Relaxed structures from a DFT study of the reaction Si3H8(g) + H* → SiH3* + Si2H6(g) (exchange with a surface group; the molecule's Si atom gives one of its own H atoms to the leaving group, and takes the surface's) at a surface Ge atom next to Ge on H-covered Si(001)-2×1

They can include metastable forms and reference structures, such as a clean host or a free molecule. Learned potentials proposed many of the starting structures, and made any amorphous part.

A slab (Ge2H56Si113), relaxed in r2SCAN+rVV10 with the first 64 atoms held:
171
Lattice="15.3748 0 0 0 15.3748 0 0 0 27.5" pbc="T T F"
H 1.922 0.789 6
H 5.766 0.789 6
H 9.609 0.789 6
H 13.453 0.789 6
H 1.922 3.055 6
H 5.766 3.055 6
H 9.609 3.055 6
H 13.453 3.055 6
H 1.922 4.633 6
H 5.766 4.633 6
H 9.609 4.633 6
H 13.453 4.633 6
H 1.922 6.899 6
H 5.766 6.899 6
H 9.609 6.899 6
H 13.453 6.899 6
H 1.922 8.476 6
H 5.766 8.476 6
H 9.609 8.476 6
H 13.453 8.476 6
H 1.922 10.742 6
H 5.766 10.742 6
H 9.609 10.742 6
H 13.453 10.742 6
H 1.922 12.32 6
H 5.766 12.32 6
H 9.609 12.32 6
H 13.453 12.32 6
H 1.922 14.586 6
H 5.766 14.586 6
H 9.609 14.586 6
H 13.453 14.586 6
Si 1.922 1.922 6.968
Si 5.766 1.922 6.968
Si 9.609 1.922 6.968
Si 13.453 1.922 6.968
Si 1.922 5.766 6.968
Si 5.766 5.766 6.968
Si 9.609 5.766 6.968
Si 13.453 5.766 6.968
Si 1.922 9.609 6.968
Si 5.766 9.609 6.968
Si 9.609 9.609 6.968
Si 13.453 9.609 6.968
Si 1.922 13.453 6.968
Si 5.766 13.453 6.968
Si 9.609 13.453 6.968
Si 13.453 13.453 6.968
Si 0 1.922 8.327
Si 3.844 1.922 8.327
Si 7.687 1.922 8.327
Si 11.531 1.922 8.327
Si 0 5.766 8.327
Si 3.844 5.766 8.327
Si 7.687 5.766 8.327
Si 11.531 5.766 8.327
Si 0 9.609 8.327
Si 3.844 9.609 8.327
Si 7.687 9.609 8.327
Si 11.531 9.609 8.327
Si 0 13.453 8.327
Si 3.844 13.453 8.327
Si 7.687 13.453 8.327
Si 11.531 13.453 8.327
Si 3.877 0 9.684
Si 7.652 0 9.684
Si 11.565 -0.001 9.68
Si 15.345 -0.001 9.682
Si 3.876 3.843 9.684
Si 7.654 3.844 9.686
Si 11.562 3.844 9.684
Si 15.344 3.843 9.683
Si 3.879 7.687 9.686
Si 7.655 7.687 9.687
Si 11.561 7.688 9.685
Si 15.342 7.688 9.684
Si 3.875 11.532 9.683
Si 7.655 11.531 9.684
Si 11.564 11.531 9.683
Si 15.343 11.532 9.683
Si 1.923 0 10.958
Si 1.923 3.844 10.96
Si 9.608 3.845 10.962
Si 1.923 7.688 10.958
Si 9.609 7.687 10.966
Si 1.922 11.531 10.958
Si 9.61 11.531 10.958
Si 9.61 15.373 10.952
Si 5.764 0.002 11.129
Si 5.763 3.842 11.128
Si 13.454 3.842 11.12
Si 5.767 7.684 11.133
Si 13.451 7.691 11.122
Si 5.763 11.534 11.124
Si 13.454 11.533 11.122
Si 13.454 15.371 11.118
Si 1.924 1.921 12.276
Si 9.611 1.917 12.268
Si 1.923 5.767 12.276
Si 9.608 5.765 12.285
Si 1.922 9.61 12.274
Si 9.612 9.612 12.279
Si 1.922 13.453 12.274
Si 9.609 13.454 12.271
Si 5.763 1.923 12.534
Si 13.455 1.915 12.515
Si 5.762 5.758 12.537
Si 13.455 5.767 12.516
Si 5.761 9.614 12.526
Si 13.455 9.614 12.525
Si 5.764 13.455 12.529
Si 13.454 13.453 12.524
Si 0.103 1.916 13.759
Si 3.731 1.921 13.779
Si 7.8 1.91 13.764
Si 11.43 1.909 13.754
Si 7.791 5.741 13.778
Si 11.434 5.748 13.761
Si 0.103 5.771 13.759
Si 3.73 5.765 13.779
Si 0.109 9.611 13.766
Si 3.732 9.61 13.77
Si 7.792 9.637 13.76
Si 11.429 9.634 13.766
Si 0.109 13.453 13.766
Si 3.733 13.454 13.77
Si 7.798 13.46 13.765
Si 11.423 13.458 13.763
Si 0.713 0 14.986
Si 8.41 -0.001 14.99
Si 10.818 0 14.985
Si 0.688 3.843 14.973
Si 3.089 3.844 14.981
Si 8.443 3.821 14.968
Si 10.842 3.828 14.976
Si 0.713 7.688 14.986
Si 3.121 7.69 14.993
Ge 8.367 7.696 15.028
Ge 10.857 7.689 15.034
Si 0.716 11.532 14.987
Si 3.124 11.532 14.988
Si 8.406 11.545 14.989
Si 10.814 11.546 14.989
Si 3.121 15.373 14.994
H 5.757 2.185 16.346
H 0.173 0.001 16.378
H 11.359 0.002 16.376
H 0.157 3.843 16.369
H 3.568 3.848 16.396
H 7.955 3.799 16.377
H 11.368 3.826 16.373
H 5.803 5.591 16.351
H 0.173 7.687 16.378
H 3.652 7.697 16.388
H 0.179 11.532 16.38
H 3.659 11.532 16.382
H 7.867 11.541 16.381
H 11.353 11.546 16.382
H 3.652 15.368 16.389
H 7.875 15.371 16.383
H 7.796 7.725 16.453
H 11.415 7.688 16.464
Si 5.821 2.717 17.735
Si 5.866 5.068 17.746
H 9 5.636 18.005
H 7.044 2.173 18.38
H 4.635 2.216 18.479
H 4.665 5.581 18.464
Si 7.783 5.873 18.825
H 7.679 7.328 19.104
H 7.945 5.156 20.118

A slab (Ge2H56Si113), relaxed in r2SCAN+rVV10 with the first 64 atoms held:
171
Lattice="15.3748 0 0 0 15.3748 0 0 0 27.5" pbc="T T F"
H 1.922 0.789 6
H 5.766 0.789 6
H 9.609 0.789 6
H 13.453 0.789 6
H 1.922 3.055 6
H 5.766 3.055 6
H 9.609 3.055 6
H 13.453 3.055 6
H 1.922 4.633 6
H 5.766 4.633 6
H 9.609 4.633 6
H 13.453 4.633 6
H 1.922 6.899 6
H 5.766 6.899 6
H 9.609 6.899 6
H 13.453 6.899 6
H 1.922 8.476 6
H 5.766 8.476 6
H 9.609 8.476 6
H 13.453 8.476 6
H 1.922 10.742 6
H 5.766 10.742 6
H 9.609 10.742 6
H 13.453 10.742 6
H 1.922 12.32 6
H 5.766 12.32 6
H 9.609 12.32 6
H 13.453 12.32 6
H 1.922 14.586 6
H 5.766 14.586 6
H 9.609 14.586 6
H 13.453 14.586 6
Si 1.922 1.922 6.968
Si 5.766 1.922 6.968
Si 9.609 1.922 6.968
Si 13.453 1.922 6.968
Si 1.922 5.766 6.968
Si 5.766 5.766 6.968
Si 9.609 5.766 6.968
Si 13.453 5.766 6.968
Si 1.922 9.609 6.968
Si 5.766 9.609 6.968
Si 9.609 9.609 6.968
Si 13.453 9.609 6.968
Si 1.922 13.453 6.968
Si 5.766 13.453 6.968
Si 9.609 13.453 6.968
Si 13.453 13.453 6.968
Si 0 1.922 8.327
Si 3.844 1.922 8.327
Si 7.687 1.922 8.327
Si 11.531 1.922 8.327
Si 0 5.766 8.327
Si 3.844 5.766 8.327
Si 7.687 5.766 8.327
Si 11.531 5.766 8.327
Si 0 9.609 8.327
Si 3.844 9.609 8.327
Si 7.687 9.609 8.327
Si 11.531 9.609 8.327
Si 0 13.453 8.327
Si 3.844 13.453 8.327
Si 7.687 13.453 8.327
Si 11.531 13.453 8.327
Si 3.877 0 9.684
Si 7.653 0 9.684
Si 11.564 0 9.683
Si 15.343 0 9.683
Si 3.877 3.843 9.685
Si 7.654 3.843 9.686
Si 11.563 3.844 9.684
Si 15.346 3.843 9.684
Si 3.878 7.687 9.686
Si 7.656 7.687 9.687
Si 11.562 7.687 9.686
Si 15.341 7.687 9.684
Si 3.876 11.532 9.682
Si 7.655 11.531 9.683
Si 11.562 11.531 9.683
Si 15.341 11.532 9.68
Si 1.922 0.001 10.958
Si 9.609 0 10.955
Si 1.924 3.843 10.962
Si 9.609 3.844 10.961
Si 1.922 7.686 10.958
Si 9.609 7.688 10.966
Si 1.92 11.531 10.953
Si 9.609 11.531 10.96
Si 5.765 0.002 11.127
Si 13.454 -0.001 11.122
Si 5.764 3.841 11.129
Si 13.455 3.842 11.12
Si 5.767 7.686 11.13
Si 13.451 7.688 11.126
Si 5.765 11.533 11.123
Si 13.454 11.533 11.12
Si 1.925 1.921 12.279
Si 9.608 1.92 12.274
Si 1.925 5.766 12.278
Si 9.609 5.765 12.282
Si 1.919 9.611 12.269
Si 9.61 9.612 12.281
Si 1.919 13.452 12.27
Si 9.608 13.455 12.273
Si 5.764 1.92 12.534
Si 13.454 1.92 12.522
Si 5.763 5.761 12.533
Si 13.457 5.762 12.521
Si 5.764 9.614 12.525
Si 13.455 9.615 12.522
Si 5.766 13.454 12.526
Si 13.453 13.453 12.522
Si 0.107 1.92 13.765
Si 3.735 1.918 13.78
Si 7.797 1.913 13.771
Si 11.426 1.915 13.761
Si 7.792 5.744 13.771
Si 11.432 5.742 13.762
Si 0.108 5.766 13.765
Si 3.735 5.768 13.779
Si 0.108 9.612 13.763
Si 3.731 9.613 13.759
Si 7.792 9.634 13.767
Si 11.43 9.636 13.764
Si 3.732 13.45 13.76
Si 0.107 13.451 13.763
Si 7.797 13.459 13.768
Si 11.423 13.458 13.762
Si 10.82 0 14.984
Si 0.708 3.843 14.985
Si 3.114 3.843 14.987
Si 8.417 3.829 14.982
Si 10.823 3.83 14.985
Si 0.713 7.69 14.983
Si 3.12 7.698 14.983
Ge 8.373 7.69 15.032
Ge 10.861 7.688 15.027
Si 0.716 11.532 14.985
Si 3.124 11.531 14.984
Si 8.406 11.545 14.992
Si 10.815 11.547 14.99
Si 0.711 15.372 14.984
Si 3.118 15.363 14.985
Si 8.414 15.373 14.99
H 11.359 0 16.377
H 0.174 3.843 16.379
H 3.628 3.846 16.388
H 7.895 3.832 16.38
H 11.357 3.831 16.379
H 0.179 7.691 16.378
H 3.648 7.731 16.378
H 0.181 11.531 16.379
H 3.661 11.529 16.377
H 7.868 11.54 16.385
H 11.354 11.548 16.382
H 3.641 15.331 16.382
H 0.176 15.37 16.378
H 7.89 15.369 16.388
H 5.75 1.942 16.478
H 5.72 5.728 16.494
H 7.828 7.698 16.467
H 11.418 7.687 16.459
Si 5.501 1.918 17.945
Si 5.514 5.755 17.968
H 4.034 1.893 18.173
H 4.055 5.816 18.238
H 6.089 0.674 18.505
H 6.149 6.985 18.509
H 7.87 3.822 18.909
Si 6.384 3.828 18.967
H 5.986 3.824 20.402

A slab (Ge2H56Si113), relaxed in r2SCAN+rVV10 with the first 64 atoms held:
171
Lattice="15.3748 0 0 0 15.3748 0 0 0 27.5" pbc="T T F"
H 1.922 0.789 6
H 5.766 0.789 6
H 9.609 0.789 6
H 13.453 0.789 6
H 1.922 3.055 6
H 5.766 3.055 6
H 9.609 3.055 6
H 13.453 3.055 6
H 1.922 4.633 6
H 5.766 4.633 6
H 9.609 4.633 6
H 13.453 4.633 6
H 1.922 6.899 6
H 5.766 6.899 6
H 9.609 6.899 6
H 13.453 6.899 6
H 1.922 8.476 6
H 5.766 8.476 6
H 9.609 8.476 6
H 13.453 8.476 6
H 1.922 10.742 6
H 5.766 10.742 6
H 9.609 10.742 6
H 13.453 10.742 6
H 1.922 12.32 6
H 5.766 12.32 6
H 9.609 12.32 6
H 13.453 12.32 6
H 1.922 14.586 6
H 5.766 14.586 6
H 9.609 14.586 6
H 13.453 14.586 6
Si 1.922 1.922 6.968
Si 5.766 1.922 6.968
Si 9.609 1.922 6.968
Si 13.453 1.922 6.968
Si 1.922 5.766 6.968
Si 5.766 5.766 6.968
Si 9.609 5.766 6.968
Si 13.453 5.766 6.968
Si 1.922 9.609 6.968
Si 5.766 9.609 6.968
Si 9.609 9.609 6.968
Si 13.453 9.609 6.968
Si 1.922 13.453 6.968
Si 5.766 13.453 6.968
Si 9.609 13.453 6.968
Si 13.453 13.453 6.968
Si 0 1.922 8.327
Si 3.844 1.922 8.327
Si 7.687 1.922 8.327
Si 11.531 1.922 8.327
Si 0 5.766 8.327
Si 3.844 5.766 8.327
Si 7.687 5.766 8.327
Si 11.531 5.766 8.327
Si 0 9.609 8.327
Si 3.844 9.609 8.327
Si 7.687 9.609 8.327
Si 11.531 9.609 8.327
Si 0 13.453 8.327
Si 3.844 13.453 8.327
Si 7.687 13.453 8.327
Si 11.531 13.453 8.327
Si 3.877 0 9.684
Si 7.654 -0.001 9.683
Si 11.565 -0.001 9.683
Si 15.343 0 9.684
Si 3.875 3.843 9.682
Si 7.653 3.844 9.681
Si 11.565 3.844 9.682
Si 15.344 3.843 9.681
Si 3.878 7.688 9.685
Si 7.656 7.688 9.686
Si 11.562 7.688 9.686
Si 15.341 7.688 9.685
Si 3.877 11.532 9.684
Si 7.657 11.531 9.686
Si 11.563 11.531 9.686
Si 15.342 11.532 9.684
Si 1.922 0 10.958
Si 1.922 3.844 10.958
Si 9.608 3.845 10.951
Si 1.922 7.688 10.958
Si 9.609 7.689 10.966
Si 1.922 11.531 10.958
Si 9.61 11.531 10.967
Si 9.61 15.373 10.955
Si 5.765 -0.001 11.125
Si 13.454 -0.001 11.125
Si 5.762 3.841 11.12
Si 13.457 3.842 11.119
Si 5.768 7.688 11.128
Si 13.451 7.688 11.128
Si 5.766 11.533 11.126
Si 13.453 11.533 11.126
Si 1.922 1.922 12.274
Si 9.608 1.923 12.263
Si 1.922 5.765 12.273
Si 9.608 5.761 12.274
Si 1.922 9.61 12.274
Si 9.609 9.609 12.287
Si 1.923 13.453 12.274
Si 9.611 13.457 12.28
Si 5.764 1.922 12.523
Si 13.456 1.922 12.522
Si 5.762 5.76 12.523
Si 13.456 5.76 12.522
Si 5.765 9.613 12.529
Si 13.454 9.613 12.528
Si 5.768 13.455 12.53
Si 13.453 13.454 12.53
Si 0.109 1.922 13.766
Si 3.735 1.922 13.767
Si 7.797 1.918 13.756
Si 11.422 1.919 13.751
Si 7.791 5.737 13.758
Si 11.427 5.736 13.756
Si 0.109 5.764 13.766
Si 3.734 5.765 13.767
Si 0.11 9.61 13.768
Si 3.734 9.61 13.768
Si 7.791 9.632 13.775
Si 11.428 9.63 13.774
Si 0.11 13.453 13.768
Si 3.735 13.453 13.768
Si 7.799 13.462 13.774
Si 11.424 13.462 13.776
Si 0.718 0.001 14.986
Si 3.127 0.001 14.987
Si 8.406 0.011 14.989
Si 10.816 0.015 14.986
Si 0.718 3.843 14.986
Si 3.126 3.843 14.987
Si 8.406 3.828 14.984
Si 10.814 3.828 14.983
Si 0.717 7.687 14.986
Si 3.126 7.687 14.986
Ge 8.363 7.676 15.03
Ge 10.855 7.674 15.028
Si 0.718 11.532 14.988
Si 3.126 11.532 14.988
Si 8.404 11.546 14.998
Si 10.816 11.543 14.996
H 0.184 0.002 16.38
H 3.662 0.001 16.381
H 7.858 0.032 16.377
H 11.369 0.051 16.372
H 0.182 3.843 16.38
H 3.661 3.844 16.38
H 7.868 3.829 16.377
H 11.355 3.827 16.375
H 0.182 7.686 16.38
H 3.661 7.687 16.38
H 0.182 11.531 16.381
H 3.662 11.532 16.382
H 7.851 11.546 16.386
H 11.372 11.536 16.382
H 11.425 7.649 16.454
H 7.796 7.657 16.457
H 9.578 9.6 17.241
H 9.602 13.513 17.199
H 11.563 13.4 18.593
Si 10.08 13.472 18.604
Si 9.969 9.628 18.673
H 11.451 9.574 18.755
H 9.407 8.421 19.333
H 9.664 14.732 19.274
H 7.694 11.641 19.566
Si 9.179 11.593 19.66
H 9.55 11.603 21.101

A slab (Ge2H50Si111), relaxed in r2SCAN+rVV10 with the first 64 atoms held:
163
Lattice="15.3748 0 0 0 15.3748 0 0 0 27.5" pbc="T T F"
H 1.922 0.789 6
H 5.766 0.789 6
H 9.609 0.789 6
H 13.453 0.789 6
H 1.922 3.055 6
H 5.766 3.055 6
H 9.609 3.055 6
H 13.453 3.055 6
H 1.922 4.633 6
H 5.766 4.633 6
H 9.609 4.633 6
H 13.453 4.633 6
H 1.922 6.899 6
H 5.766 6.899 6
H 9.609 6.899 6
H 13.453 6.899 6
H 1.922 8.476 6
H 5.766 8.476 6
H 9.609 8.476 6
H 13.453 8.476 6
H 1.922 10.742 6
H 5.766 10.742 6
H 9.609 10.742 6
H 13.453 10.742 6
H 1.922 12.32 6
H 5.766 12.32 6
H 9.609 12.32 6
H 13.453 12.32 6
H 1.922 14.586 6
H 5.766 14.586 6
H 9.609 14.586 6
H 13.453 14.586 6
Si 1.922 1.922 6.968
Si 5.766 1.922 6.968
Si 9.609 1.922 6.968
Si 13.453 1.922 6.968
Si 1.922 5.766 6.968
Si 5.766 5.766 6.968
Si 9.609 5.766 6.968
Si 13.453 5.766 6.968
Si 1.922 9.609 6.968
Si 5.766 9.609 6.968
Si 9.609 9.609 6.968
Si 13.453 9.609 6.968
Si 1.922 13.453 6.968
Si 5.766 13.453 6.968
Si 9.609 13.453 6.968
Si 13.453 13.453 6.968
Si 0 1.922 8.327
Si 3.844 1.922 8.327
Si 7.687 1.922 8.327
Si 11.531 1.922 8.327
Si 0 5.766 8.327
Si 3.844 5.766 8.327
Si 7.687 5.766 8.327
Si 11.531 5.766 8.327
Si 0 9.609 8.327
Si 3.844 9.609 8.327
Si 7.687 9.609 8.327
Si 11.531 9.609 8.327
Si 0 13.453 8.327
Si 3.844 13.453 8.327
Si 7.687 13.453 8.327
Si 11.531 13.453 8.327
Si 3.876 0 9.683
Si 7.654 0 9.683
Si 11.565 0 9.683
Si 15.342 0 9.684
Si 3.876 3.843 9.683
Si 7.655 3.844 9.684
Si 11.563 3.843 9.684
Si 15.343 3.843 9.683
Si 3.878 7.687 9.685
Si 7.657 7.688 9.686
Si 11.562 7.687 9.686
Si 15.341 7.687 9.685
Si 3.876 11.532 9.683
Si 7.655 11.531 9.684
Si 11.565 11.532 9.683
Si 15.343 11.532 9.683
Si 1.922 0 10.958
Si 9.609 0 10.955
Si 1.922 3.843 10.958
Si 9.608 3.845 10.96
Si 1.922 7.687 10.959
Si 9.61 7.687 10.966
Si 1.923 11.531 10.958
Si 9.611 11.533 10.957
Si 5.764 0 11.124
Si 13.453 0 11.125
Si 5.764 3.842 11.124
Si 13.454 3.84 11.122
Si 5.767 7.687 11.128
Si 13.451 7.687 11.128
Si 5.764 11.532 11.124
Si 13.455 11.534 11.122
Si 1.921 1.921 12.274
Si 9.609 1.921 12.272
Si 1.921 5.765 12.274
Si 9.608 5.764 12.283
Si 1.924 9.609 12.275
Si 9.612 9.614 12.277
Si 1.922 13.453 12.274
Si 9.609 13.455 12.272
Si 5.764 1.921 12.526
Si 13.453 1.921 12.527
Si 5.763 5.762 12.528
Si 13.454 5.76 12.524
Si 5.764 9.612 12.527
Si 13.455 9.615 12.525
Si 5.764 13.454 12.526
Si 13.453 13.453 12.527
Si 0.109 1.921 13.768
Si 3.734 1.921 13.768
Si 7.796 1.916 13.764
Si 11.421 1.916 13.765
Si 7.791 5.745 13.769
Si 11.427 5.738 13.765
Si 0.108 5.763 13.766
Si 3.733 5.765 13.769
Si 0.109 9.611 13.766
Si 3.735 9.609 13.771
Si 7.797 9.63 13.759
Si 11.428 9.637 13.764
Si 0.109 13.453 13.768
Si 3.734 13.453 13.768
Si 7.796 13.458 13.764
Si 11.421 13.458 13.766
Si 0.717 -0.001 14.987
Si 3.126 0 14.987
Si 8.404 0 14.986
Si 10.812 0 14.987
Si 0.717 3.843 14.987
Si 3.125 3.843 14.988
Si 8.402 3.83 14.991
Si 10.811 3.829 14.992
Si 0.712 7.687 14.983
Si 3.12 7.686 14.987
Ge 8.355 7.69 15.05
Ge 10.851 7.687 15.022
Si 0.718 11.531 14.988
Si 3.126 11.531 14.989
Si 8.402 11.543 14.987
Si 10.811 11.546 14.992
H 0.182 -0.001 16.381
H 3.661 0 16.381
H 7.867 -0.001 16.379
H 11.349 0 16.38
H 0.181 3.843 16.381
H 3.661 3.843 16.382
H 7.864 3.824 16.383
H 11.35 3.831 16.384
H 0.177 7.687 16.377
H 3.642 7.684 16.385
H 0.182 11.53 16.381
H 3.662 11.533 16.383
H 7.861 11.542 16.379
H 11.349 11.544 16.385
H 11.407 7.689 16.455
Si 7.552 7.789 17.278
H 6.096 8.081 17.289
H 7.797 6.504 17.98
H 8.267 8.875 17.994
